Relaxed crystal structures

CuGeO3 (P21/c), relaxed in r2SCAN+U+rVV10:
{"group": "P2_1/c", "cell": {"a": 4.835, "b": 6.744, "c": 6.229, "beta": 93.22}, "sites": [["Cu", "2a", 0, 0, 0], ["Cu", "2c", 0, 0, 0.5], ["Ge", "4e", 0.4978, 0.2032, 0.2529], ["O", "4e", 0.1518, 0.1158, 0.2536], ["O", "4e", 0.3251, 0.6992, 0.5012], ["O", "4e", 0.3427, 0.0447, 0.6862]]}

CuMn2O6 (P-31m), relaxed in r2SCAN+U+rVV10:
{"group": "P-31m", "cell": {"a": 4.841, "c": 4.14}, "sites": [["Cu", "1a", 0, 0, 0], ["Mn", "2d", "1/3", "2/3", 0.5], ["O", "6k", 0.3535, 0, 0.2539]]}

ZnMn2O6 (P-31m), relaxed in r2SCAN+U+rVV10:
{"group": "P-31m", "cell": {"a": 4.895, "c": 4.185}, "sites": [["Zn", "1a", 0, 0, 0], ["Mn", "2d", "1/3", "2/3", 0.5], ["O", "6k", 0.3577, 0, 0.2582]]}

Cu2CoO4 (Fd-3m), relaxed in r2SCAN+U+rVV10:
{"group": "Fd-3m", "origin": 2, "cell": {"a": 8.232}, "sites": [["Cu", "16c", 0, 0, 0], ["Co", "8b", 0.375, 0.375, 0.375], ["O", "32e", 0.2403, 0.2403, 0.2403]]}
